Relaxed structures: P63/m Nb3Te4(10-10) on Cm InGa3N4(010) [wurtzite (11-20)]

3 cells of Nb3Te4(10-10) on 2 of InGa3N4(010), with [1-210] along [101]; the film is strained by +3.8% and −0.8% in the plane and −1.6% along its normal. The learned potential PET-MAD placed the film on the substrate, for up to three pairs of terminations. DFT then relaxed up to 6 Å on each side of the interface, with the rest of the substrate held and the rest of the film rigid, and the same atoms of each slab alone.

The interface (84 Ga, 28 In, 112 N, 36 Nb and 48 Te atoms), relaxed in r2SCAN+rVV10:
308
Lattice="0.0513 10.6655 0 -11.3533 0 0 0 0 53.76" pbc="T T F"
N -10.36 0.773 6.857
N -4.683 0.773 6.857
In -8.589 5.261 7.009
In -2.912 5.261 7.009
N -10.483 6.091 7.014
N -4.807 6.091 7.014
N -8.458 3.227 7.069
N -2.781 3.227 7.069
N -8.556 8.745 7.198
N -2.88 8.745 7.198
Ga -10.171 2.551 7.311
Ga -4.495 2.551 7.311
Ga -8.717 10.587 7.28
Ga -3.04 10.587 7.28
Ga -10.195 7.874 7.361
Ga -4.518 7.874 7.361
In -5.723 0.019 8.531
In -0.046 0.019 8.531
Ga -7.537 2.658 8.648
Ga -1.86 2.658 8.648
Ga -5.654 5.362 8.598
Ga 0.023 5.362 8.598
N -7.429 6.105 8.56
N -1.753 6.105 8.56
N -7.704 0.702 8.674
N -2.027 0.702 8.674
N -5.66 3.348 8.66
N 0.016 3.348 8.66
Ga -7.525 8.039 8.668
Ga -1.849 8.039 8.668
N -5.664 8.57 8.726
N 0.013 8.57 8.726
N -10.336 0.766 10.241
N -4.659 0.766 10.241
Ga -8.561 0.013 10.314
Ga -2.885 0.013 10.314
Ga -10.383 2.702 10.327
Ga -4.706 2.702 10.327
N -8.482 3.216 10.304
N -2.806 3.216 10.304
In -8.471 5.346 10.258
In -2.795 5.346 10.258
N -10.496 5.998 10.281
N -4.82 5.998 10.281
Ga -10.376 7.957 10.337
Ga -4.699 7.957 10.337
N -8.503 8.668 10.321
N -2.826 8.668 10.321
In -11.351 0 11.92
In -5.675 0 11.92
N -7.682 0.67 11.92
N -2.005 0.67 11.92
Ga -7.573 2.625 11.92
Ga -1.897 2.625 11.92
N -5.691 3.346 11.92
N -0.014 3.346 11.92
Ga -5.679 5.354 11.92
Ga -0.003 5.354 11.92
N -7.439 6.117 11.92
N -1.763 6.117 11.92
Ga -7.538 8.043 11.92
Ga -1.861 8.043 11.92
N -11.31 8.541 11.92
N -5.633 8.541 11.92
Ga -8.543 0.021 13.552
Ga -2.867 0.021 13.552
N -10.303 0.784 13.552
N -4.627 0.784 13.552
Ga -10.402 2.711 13.552
Ga -4.725 2.711 13.552
N -8.497 3.208 13.552
N -2.821 3.208 13.552
In -8.487 5.333 13.552
In -2.811 5.333 13.552
N -10.494 6.002 13.552
N -4.818 6.002 13.552
Ga -10.386 7.957 13.552
Ga -4.709 7.957 13.552
N -8.504 8.679 13.552
N -2.827 8.679 13.552
In -11.351 0 15.183
In -5.675 0 15.183
N -7.682 0.67 15.183
N -2.005 0.67 15.183
Ga -7.573 2.625 15.183
Ga -1.897 2.625 15.183
N -5.691 3.346 15.183
N -0.014 3.346 15.183
Ga -5.679 5.354 15.183
Ga -0.003 5.354 15.183
N -7.439 6.117 15.183
N -1.763 6.117 15.183
Ga -7.538 8.043 15.183
Ga -1.861 8.043 15.183
N -11.31 8.541 15.183
N -5.633 8.541 15.183
Ga -8.543 0.021 16.815
Ga -2.867 0.021 16.815
N -10.303 0.784 16.815
N -4.627 0.784 16.815
Ga -10.402 2.711 16.815
Ga -4.725 2.711 16.815
N -8.497 3.208 16.815
N -2.821 3.208 16.815
In -8.487 5.333 16.815
In -2.811 5.333 16.815
N -10.494 6.002 16.815
N -4.818 6.002 16.815
Ga -10.386 7.957 16.815
Ga -4.709 7.957 16.815
N -8.504 8.679 16.815
N -2.827 8.679 16.815
In -11.351 0 18.447
In -5.675 0 18.447
N -7.682 0.67 18.447
N -2.005 0.67 18.447
Ga -7.573 2.625 18.447
Ga -1.897 2.625 18.447
N -5.691 3.346 18.447
N -0.014 3.346 18.447
Ga -5.679 5.354 18.447
Ga -0.003 5.354 18.447
N -7.439 6.117 18.447
N -1.763 6.117 18.447
Ga -7.538 8.043 18.447
Ga -1.861 8.043 18.447
N -11.31 8.541 18.447
N -5.633 8.541 18.447
Ga -8.543 0.021 20.078
Ga -2.867 0.021 20.078
N -10.303 0.784 20.078
N -4.627 0.784 20.078
Ga -10.402 2.711 20.078
Ga -4.725 2.711 20.078
N -8.497 3.208 20.078
N -2.821 3.208 20.078
In -8.487 5.333 20.078
In -2.811 5.333 20.078
N -10.494 6.002 20.078
N -4.818 6.002 20.078
Ga -10.386 7.957 20.078
Ga -4.709 7.957 20.078
N -8.504 8.679 20.078
N -2.827 8.679 20.078
In -11.351 0 21.71
In -5.675 0 21.71
N -7.682 0.67 21.71
N -2.005 0.67 21.71
Ga -7.573 2.625 21.71
Ga -1.897 2.625 21.71
N -5.691 3.346 21.71
N -0.014 3.346 21.71
Ga -5.679 5.354 21.71
Ga -0.003 5.354 21.71
N -7.439 6.117 21.71
N -1.763 6.117 21.71
Ga -7.538 8.043 21.71
Ga -1.861 8.043 21.71
N -11.31 8.541 21.71
N -5.633 8.541 21.71
Ga -8.543 0.021 23.342
Ga -2.867 0.021 23.342
N -10.303 0.784 23.342
N -4.627 0.784 23.342
Ga -10.402 2.711 23.342
Ga -4.725 2.711 23.342
N -8.497 3.208 23.342
N -2.821 3.208 23.342
In -8.487 5.333 23.342
In -2.811 5.333 23.342
N -10.494 6.002 23.342
N -4.818 6.002 23.342
Ga -10.386 7.957 23.342
Ga -4.709 7.957 23.342
N -8.504 8.679 23.342
N -2.827 8.679 23.342
N -7.633 0.712 24.909
Ga -1.889 2.62 24.93
Ga -7.542 2.659 24.926
N -5.665 3.319 24.948
N -0.013 3.323 24.932
Ga -7.492 8.031 24.884
Ga -1.859 8.028 24.937
N 0.018 8.575 24.922
In -11.339 0.043 25.031
In -5.624 0.022 25.044
N -2.011 0.668 24.953
Ga -5.653 5.32 24.999
Ga -0.013 5.319 24.957
N -1.783 6.095 25.032
N -5.604 8.546 24.981
N -7.438 6.095 25.065
N -8.547 8.783 26.378
Ga -8.509 0.106 26.532
N -10.498 6.001 26.531
Ga -10.371 7.939 26.488
Ga -4.697 2.683 26.623
Ga -10.385 2.751 26.615
N -2.831 3.222 26.567
N -8.498 3.269 26.58
N -4.795 5.949 26.623
Ga -4.697 7.878 26.612
N -2.813 8.666 26.596
Ga -2.781 0.022 26.652
N -10.272 0.809 26.691
In -2.777 5.33 26.736
N -4.569 0.724 26.761
In -8.481 5.379 26.775
Ga -7.548 8.215 27.84
Ga -7.343 2.466 27.9
Ga -1.617 2.516 27.887
Ga -1.647 8.082 28.027
N -7.58 0.651 28.097
N -1.758 0.709 28.111
N -5.745 3.386 28.061
N -0.062 3.498 28.054
N -11.147 8.426 28.163
N -5.73 8.368 28.209
Ga -11.304 5.369 28.25
Ga -5.549 5.226 28.391
In -11.131 10.582 28.395
In -5.582 10.566 28.393
N -1.832 6.177 28.487
N -8.361 6.674 28.569
Nb -9.669 7.134 29.867
Nb -5.937 7.21 30.173
Nb -2.36 6.688 30.347
Te -2.42 9.45 30.518
Te -9.932 9.705 30.856
Te -5.988 9.946 31.071
Te -7.901 5.549 31.544
Te -0.22 5.489 31.521
Te -4.325 5.394 31.684
Nb -7.854 8.254 32.125
Nb -4.215 8.153 32.227
Nb -0.608 8.165 32.203
Te -0.505 0.139 33.701
Te -8.043 0.184 33.736
Te -4.201 0.167 33.728
Te -9.884 3.371 34.236
Te -6.134 3.371 34.243
Te -2.311 3.433 34.211
Te -9.869 7.577 34.19
Te -2.338 7.519 34.289
Te -6.121 7.558 34.287
Nb -8.016 5.391 34.699
Nb -4.269 5.373 34.727
Nb -0.362 5.398 34.715
Nb -9.923 0.723 35.686
Nb -6.138 0.723 35.686
Nb -2.354 0.723 35.686
Nb -7.991 9.091 35.883
Nb -4.207 9.091 35.883
Nb -0.423 9.091 35.883
Nb -9.905 4.421 36.828
Nb -6.121 4.421 36.828
Nb -2.336 4.421 36.828
Te -8.025 2.247 37.304
Te -4.24 2.247 37.304
Te -0.456 2.247 37.304
Te -8.01 6.439 37.307
Te -4.226 6.439 37.307
Te -0.441 6.439 37.307
Te -9.882 9.681 37.866
Te -6.097 9.681 37.866
Te -2.313 9.681 37.866
Nb -9.92 1.581 39.417
Nb -6.136 1.581 39.417
Nb -2.351 1.581 39.417
Te -9.911 4.324 39.808
Te -6.126 4.324 39.808
Te -2.342 4.324 39.808
Te -8.03 0.159 40.92
Te -4.245 0.159 40.92
Te -0.461 0.159 40.92
Nb -8.02 2.902 41.313
Nb -4.236 2.902 41.313
Nb -0.452 2.902 41.313
Te -8.003 5.402 42.966
Te -4.218 5.402 42.966
Te -0.434 5.402 42.966
Te -9.88 8.601 43.233
Te -6.096 8.601 43.233
Te -2.311 8.601 43.233
Te -9.915 2.135 43.411
Te -6.131 2.135 43.411
Te -2.346 2.135 43.411
Nb -7.985 10.629 43.837
Nb -4.2 10.629 43.837
Nb -0.416 10.629 43.837
Nb -9.895 6.041 44.924
Nb -6.111 6.041 44.924
Nb -2.326 6.041 44.924
Nb -8.018 3.573 45.038
Nb -4.234 3.573 45.038
Nb -0.449 3.573 45.038
Nb -9.877 9.499 45.787
Nb -6.093 9.499 45.787
Nb -2.308 9.499 45.787
Te -8.033 0.787 46.527
Te -4.249 0.787 46.527
Te -0.465 0.787 46.527
Te -7.993 7.493 46.66
Te -4.208 7.493 46.66
Te -0.424 7.493 46.66
Te -9.906 4.195 46.973
Te -6.122 4.195 46.973
Te -2.337 4.195 46.973

The strained slab of P63/m Nb3Te4(10-10) alone (36 Nb and 48 Te atoms), relaxed in r2SCAN+rVV10:
84
Lattice="0.0513 10.6655 0 -11.3533 0 0 0 0 30.24" pbc="T T F"
Nb -9.845 6.987 6.816
Nb -6.061 6.987 6.816
Nb -2.276 6.987 6.816
Te -9.839 9.652 6.841
Te -6.054 9.652 6.841
Te -2.27 9.652 6.841
Te -7.955 5.409 8.079
Te -4.17 5.409 8.079
Te -0.386 5.409 8.079
Nb -7.948 8.232 8.435
Nb -4.163 8.232 8.435
Nb -0.379 8.232 8.435
Te -7.985 0.088 10.081
Te -4.2 0.088 10.081
Te -0.416 0.088 10.081
Te -9.856 3.32 10.62
Te -6.072 3.32 10.62
Te -2.288 3.32 10.62
Te -9.844 7.509 10.623
Te -6.059 7.509 10.623
Te -2.275 7.509 10.623
Nb -7.961 5.32 11.111
Nb -4.177 5.32 11.111
Nb -0.392 5.32 11.111
Nb -9.876 0.651 12.066
Nb -6.091 0.651 12.066
Nb -2.307 0.651 12.066
Nb -7.945 9.019 12.263
Nb -4.16 9.019 12.263
Nb -0.376 9.019 12.263
Nb -9.859 4.35 13.208
Nb -6.074 4.35 13.208
Nb -2.29 4.35 13.208
Te -7.978 2.175 13.684
Te -4.194 2.175 13.684
Te -0.409 2.175 13.684
Te -7.963 6.367 13.687
Te -4.179 6.367 13.687
Te -0.395 6.367 13.687
Te -9.835 9.609 14.246
Te -6.051 9.609 14.246
Te -2.266 9.609 14.246
Nb -9.873 1.509 15.797
Nb -6.089 1.509 15.797
Nb -2.304 1.509 15.797
Te -9.864 4.252 16.189
Te -6.079 4.252 16.189
Te -2.295 4.252 16.189
Te -7.983 0.087 17.301
Te -4.199 0.087 17.301
Te -0.414 0.087 17.301
Nb -7.974 2.83 17.693
Nb -4.189 2.83 17.693
Nb -0.405 2.83 17.693
Te -7.956 5.33 19.347
Te -4.171 5.33 19.347
Te -0.387 5.33 19.347
Te -9.833 8.53 19.614
Te -6.049 8.53 19.614
Te -2.264 8.53 19.614
Te -9.868 2.063 19.791
Te -6.084 2.063 19.791
Te -2.3 2.063 19.791
Nb -7.938 10.557 20.218
Nb -4.154 10.557 20.218
Nb -0.369 10.557 20.218
Nb -9.848 5.969 21.305
Nb -6.064 5.969 21.305
Nb -2.28 5.969 21.305
Nb -7.971 3.501 21.418
Nb -4.187 3.501 21.418
Nb -0.402 3.501 21.418
Nb -9.83 9.427 22.167
Nb -6.046 9.427 22.167
Nb -2.261 9.427 22.167
Te -7.987 0.715 22.908
Te -4.202 0.715 22.908
Te -0.418 0.715 22.908
Te -7.946 7.421 23.04
Te -4.162 7.421 23.04
Te -0.377 7.421 23.04
Te -9.86 4.123 23.353
Te -6.075 4.123 23.353
Te -2.291 4.123 23.353

The interface (84 Ga, 28 In, 112 N, 36 Nb and 48 Te atoms), relaxed in r2SCAN+rVV10:
308
Lattice="0.0513 10.6655 0 -11.3533 0 0 0 0 53.76" pbc="T T F"
N -10.36 0.773 6.647
N -4.683 0.773 6.647
In -8.589 5.261 6.799
In -2.912 5.261 6.799
N -10.483 6.091 6.805
N -4.807 6.091 6.805
N -8.458 3.227 6.859
N -2.781 3.227 6.859
N -8.556 8.745 6.988
N -2.88 8.745 6.988
Ga -10.171 2.551 7.101
Ga -4.495 2.551 7.101
Ga -8.717 10.587 7.071
Ga -3.04 10.587 7.071
Ga -10.195 7.874 7.152
Ga -4.518 7.874 7.152
In -5.723 0.019 8.322
In -0.046 0.019 8.322
N -7.429 6.105 8.35
N -1.753 6.105 8.35
Ga -7.537 2.658 8.438
Ga -1.86 2.658 8.438
Ga -5.654 5.362 8.388
Ga 0.023 5.362 8.388
N -7.704 0.702 8.464
N -2.027 0.702 8.464
N -5.66 3.348 8.45
N 0.016 3.348 8.45
Ga -7.525 8.039 8.459
Ga -1.849 8.039 8.459
N -5.664 8.57 8.517
N 0.013 8.57 8.517
N -10.336 0.766 10.031
N -4.659 0.766 10.031
In -8.471 5.346 10.049
In -2.795 5.346 10.049
Ga -8.561 0.013 10.104
Ga -2.885 0.013 10.104
Ga -10.383 2.702 10.117
Ga -4.706 2.702 10.117
N -8.482 3.216 10.095
N -2.806 3.216 10.095
N -10.496 5.998 10.072
N -4.82 5.998 10.072
Ga -10.376 7.957 10.127
Ga -4.699 7.957 10.127
N -8.503 8.668 10.111
N -2.826 8.668 10.111
In -11.351 0 11.71
In -5.675 0 11.71
N -7.682 0.67 11.71
N -2.005 0.67 11.71
Ga -7.573 2.625 11.71
Ga -1.897 2.625 11.71
N -5.691 3.346 11.71
N -0.014 3.346 11.71
Ga -5.679 5.354 11.71
Ga -0.003 5.354 11.71
N -7.439 6.117 11.71
N -1.763 6.117 11.71
Ga -7.538 8.043 11.71
Ga -1.861 8.043 11.71
N -11.31 8.541 11.71
N -5.633 8.541 11.71
Ga -8.543 0.021 13.342
Ga -2.867 0.021 13.342
N -10.303 0.784 13.342
N -4.627 0.784 13.342
Ga -10.402 2.711 13.342
Ga -4.725 2.711 13.342
N -8.497 3.208 13.342
N -2.821 3.208 13.342
In -8.487 5.333 13.342
In -2.811 5.333 13.342
N -10.494 6.002 13.342
N -4.818 6.002 13.342
Ga -10.386 7.957 13.342
Ga -4.709 7.957 13.342
N -8.504 8.679 13.342
N -2.827 8.679 13.342
In -11.351 0 14.973
In -5.675 0 14.973
N -7.682 0.67 14.973
N -2.005 0.67 14.973
Ga -7.573 2.625 14.973
Ga -1.897 2.625 14.973
N -5.691 3.346 14.973
N -0.014 3.346 14.973
Ga -5.679 5.354 14.973
Ga -0.003 5.354 14.973
N -7.439 6.117 14.973
N -1.763 6.117 14.973
Ga -7.538 8.043 14.973
Ga -1.861 8.043 14.973
N -11.31 8.541 14.973
N -5.633 8.541 14.973
Ga -8.543 0.021 16.605
Ga -2.867 0.021 16.605
N -10.303 0.784 16.605
N -4.627 0.784 16.605
Ga -10.402 2.711 16.605
Ga -4.725 2.711 16.605
N -8.497 3.208 16.605
N -2.821 3.208 16.605
In -8.487 5.333 16.605
In -2.811 5.333 16.605
N -10.494 6.002 16.605
N -4.818 6.002 16.605
Ga -10.386 7.957 16.605
Ga -4.709 7.957 16.605
N -8.504 8.679 16.605
N -2.827 8.679 16.605
In -11.351 0 18.237
In -5.675 0 18.237
N -7.682 0.67 18.237
N -2.005 0.67 18.237
Ga -7.573 2.625 18.237
Ga -1.897 2.625 18.237
N -5.691 3.346 18.237
N -0.014 3.346 18.237
Ga -5.679 5.354 18.237
Ga -0.003 5.354 18.237
N -7.439 6.117 18.237
N -1.763 6.117 18.237
Ga -7.538 8.043 18.237
Ga -1.861 8.043 18.237
N -11.31 8.541 18.237
N -5.633 8.541 18.237
Ga -8.543 0.021 19.869
Ga -2.867 0.021 19.869
N -10.303 0.784 19.869
N -4.627 0.784 19.869
Ga -10.402 2.711 19.869
Ga -4.725 2.711 19.869
N -8.497 3.208 19.869
N -2.821 3.208 19.869
In -8.487 5.333 19.869
In -2.811 5.333 19.869
N -10.494 6.002 19.869
N -4.818 6.002 19.869
Ga -10.386 7.957 19.869
Ga -4.709 7.957 19.869
N -8.504 8.679 19.869
N -2.827 8.679 19.869
In -11.351 0 21.5
In -5.675 0 21.5
N -7.682 0.67 21.5
N -2.005 0.67 21.5
Ga -7.573 2.625 21.5
Ga -1.897 2.625 21.5
N -5.691 3.346 21.5
N -0.014 3.346 21.5
Ga -5.679 5.354 21.5
Ga -0.003 5.354 21.5
N -7.439 6.117 21.5
N -1.763 6.117 21.5
Ga -7.538 8.043 21.5
Ga -1.861 8.043 21.5
N -11.31 8.541 21.5
N -5.633 8.541 21.5
Ga -8.543 0.021 23.132
Ga -2.867 0.021 23.132
N -10.303 0.784 23.132
N -4.627 0.784 23.132
Ga -10.402 2.711 23.132
Ga -4.725 2.711 23.132
N -8.497 3.208 23.132
N -2.821 3.208 23.132
In -8.487 5.333 23.132
In -2.811 5.333 23.132
N -10.494 6.002 23.132
N -4.818 6.002 23.132
Ga -10.386 7.957 23.132
Ga -4.709 7.957 23.132
N -8.504 8.679 23.132
N -2.827 8.679 23.132
N -7.665 0.672 24.747
Ga -7.559 2.626 24.707
Ga -1.887 2.628 24.713
N -5.681 3.335 24.736
N -0.012 3.341 24.735
Ga -5.69 5.348 24.74
Ga -0.021 5.35 24.739
Ga -7.508 8.044 24.724
Ga -1.841 8.038 24.715
N -11.304 8.561 24.725
N -5.616 8.563 24.732
In -11.338 0.026 24.826
In -5.637 0.028 24.838
N -2.01 0.674 24.76
N -7.457 6.108 24.802
N -1.792 6.104 24.814
N -8.525 3.265 26.306
N -2.842 3.257 26.328
Ga -8.512 0.039 26.416
Ga -10.377 2.707 26.383
Ga -4.696 2.695 26.391
N -10.509 6.053 26.371
N -4.825 6.051 26.378
Ga -10.336 8.015 26.36
Ga -4.688 8.014 26.389
N -8.477 8.692 26.36
N -2.809 8.691 26.365
Ga -2.814 0.029 26.455
N -10.284 0.785 26.497
In -8.528 5.371 26.504
In -2.845 5.369 26.532
N -4.597 0.769 26.552
Ga -7.379 2.547 27.654
Ga -1.688 2.534 27.665
Ga -1.617 7.95 27.698
Ga -5.89 5.258 27.757
Ga -0.194 5.277 27.784
Ga -7.36 7.934 27.781
N -5.726 3.409 27.865
N -0.057 3.424 27.878
N -11.26 8.643 27.893
N -5.641 8.628 27.911
N -1.872 0.739 27.969
N -7.658 0.767 27.96
In -11.261 0.027 28.23
In -5.723 0.006 28.203
N -7.48 6.11 28.177
N -1.781 6.164 28.187
Te -8.174 8.239 30.627
Te -4.354 8.167 30.68
Te -0.637 8.169 30.776
Te -10.12 0.815 30.941
Te -6.248 0.822 31.052
Te -2.543 0.819 31.074
Te -10.062 4.828 31.055
Te -6.303 4.843 31.15
Te -2.518 4.844 31.106
Nb -8.187 2.874 31.744
Nb -4.391 2.883 31.824
Nb -0.634 2.877 31.763
Nb -10.027 7.566 32.571
Nb -6.283 7.588 32.562
Nb -2.525 7.54 32.672
Nb -8.124 10.028 32.712
Nb -4.368 10.02 32.766
Nb -0.61 10.085 32.75
Nb -10.064 3.918 33.737
Nb -6.29 3.901 33.796
Nb -2.522 3.927 33.779
Te -8.172 6.116 34.195
Te -4.415 6.11 34.225
Te -0.585 6.108 34.214
Te -8.194 1.899 34.311
Te -0.615 1.933 34.336
Te -4.397 1.909 34.385
Te -10.036 9.387 34.65
Te -6.271 9.378 34.69
Te -2.475 9.399 34.712
Nb -10.064 6.888 36.312
Nb -6.279 6.888 36.312
Nb -2.495 6.888 36.312
Te -10.073 4.145 36.703
Te -6.289 4.145 36.703
Te -2.504 4.145 36.703
Te -8.169 8.31 37.815
Te -4.385 8.31 37.815
Te -0.601 8.31 37.815
Nb -8.179 5.566 38.207
Nb -4.394 5.566 38.207
Nb -0.61 5.566 38.207
Te -8.193 3.003 39.757
Te -4.409 3.003 39.757
Te -0.625 3.003 39.757
Te -10.067 6.234 40.319
Te -6.283 6.234 40.319
Te -2.498 6.234 40.319
Te -10.053 10.428 40.316
Te -6.269 10.428 40.316
Te -2.484 10.428 40.316
Nb -8.164 8.412 40.797
Nb -4.38 8.412 40.797
Nb -0.595 8.412 40.797
Nb -10.087 2.413 41.739
Nb -6.302 2.413 41.739
Nb -2.518 2.413 41.739
Nb -8.182 4.71 41.936
Nb -4.398 4.71 41.936
Nb -0.613 4.71 41.936
Nb -10.05 9.387 42.886
Nb -6.266 9.387 42.886
Nb -2.481 9.387 42.886
Te -8.203 0.896 43.358
Te -4.418 0.896 43.358
Te -0.634 0.896 43.358
Te -8.162 7.385 43.379
Te -4.378 7.385 43.379
Te -0.593 7.385 43.379
Te -10.074 4.149 43.913
Te -6.29 4.149 43.913
Te -2.506 4.149 43.913
Nb -10.093 1.568 45.49
Nb -6.309 1.568 45.49
Nb -2.524 1.568 45.49
Te -10.047 9.384 45.939
Te -6.262 9.384 45.939
Te -2.478 9.384 45.939
Nb -8.205 0.38 47.117
Nb -4.42 0.38 47.117
Nb -0.636 0.38 47.117
Te -8.198 3.042 47.072
Te -4.413 3.042 47.072
Te -0.629 3.042 47.072

The strained slab of P63/m Nb3Te4(10-10) alone (36 Nb and 48 Te atoms), relaxed in r2SCAN+rVV10:
84
Lattice="0.0513 10.6655 0 -11.3533 0 0 0 0 30.24" pbc="T T F"
Te -8.178 8.233 6.861
Te -4.393 8.234 6.86
Te -0.609 8.234 6.859
Te -10.099 0.836 7.236
Te -6.314 0.836 7.237
Te -2.529 0.837 7.234
Te -10.087 4.804 7.353
Te -6.302 4.803 7.352
Te -2.517 4.804 7.353
Nb -8.198 2.846 8.064
Nb -4.412 2.846 8.064
Nb -0.628 2.847 8.064
Nb -10.075 7.59 8.799
Nb -6.288 7.589 8.798
Nb -2.503 7.592 8.799
Nb -8.163 10.063 8.952
Nb -4.372 10.065 8.952
Nb -0.596 10.062 8.952
Nb -10.088 3.93 10.038
Nb -6.303 3.93 10.037
Nb -2.518 3.931 10.038
Te -8.184 6.142 10.432
Te -4.4 6.142 10.433
Te -0.616 6.142 10.433
Te -8.198 1.924 10.633
Te -4.413 1.924 10.633
Te -0.629 1.923 10.633
Te -10.058 9.395 10.897
Te -6.271 9.395 10.895
Te -2.487 9.395 10.899
Nb -10.073 6.918 12.55
Nb -6.288 6.918 12.55
Nb -2.504 6.918 12.55
Te -10.082 4.176 12.941
Te -6.298 4.176 12.941
Te -2.514 4.176 12.941
Te -8.179 8.341 14.053
Te -4.394 8.341 14.053
Te -0.61 8.341 14.053
Nb -8.188 5.597 14.445
Nb -4.404 5.597 14.445
Nb -0.619 5.597 14.445
Te -8.203 3.034 15.995
Te -4.418 3.034 15.995
Te -0.634 3.034 15.995
Te -10.076 6.265 16.558
Te -6.292 6.265 16.558
Te -2.507 6.265 16.558
Te -10.062 10.459 16.554
Te -6.278 10.459 16.554
Te -2.493 10.459 16.554
Nb -8.174 8.443 17.035
Nb -4.389 8.443 17.035
Nb -0.605 8.443 17.035
Nb -10.096 2.443 17.977
Nb -6.312 2.443 17.977
Nb -2.527 2.443 17.977
Nb -8.191 4.741 18.174
Nb -4.407 4.741 18.174
Nb -0.623 4.741 18.174
Nb -10.059 9.418 19.124
Nb -6.275 9.418 19.124
Nb -2.49 9.418 19.124
Te -8.212 0.927 19.596
Te -4.427 0.927 19.596
Te -0.643 0.927 19.596
Te -8.171 7.416 19.617
Te -4.387 7.416 19.617
Te -0.602 7.416 19.617
Te -10.084 4.181 20.152
Te -6.299 4.181 20.152
Te -2.515 4.181 20.152
Nb -10.102 1.599 21.728
Nb -6.318 1.599 21.728
Nb -2.533 1.599 21.728
Te -10.056 9.415 22.177
Te -6.271 9.415 22.177
Te -2.487 9.415 22.177
Te -8.207 3.073 23.31
Te -4.423 3.073 23.31
Te -0.638 3.073 23.31
Nb -8.214 0.411 23.355
Nb -4.43 0.411 23.355
Nb -0.645 0.411 23.355
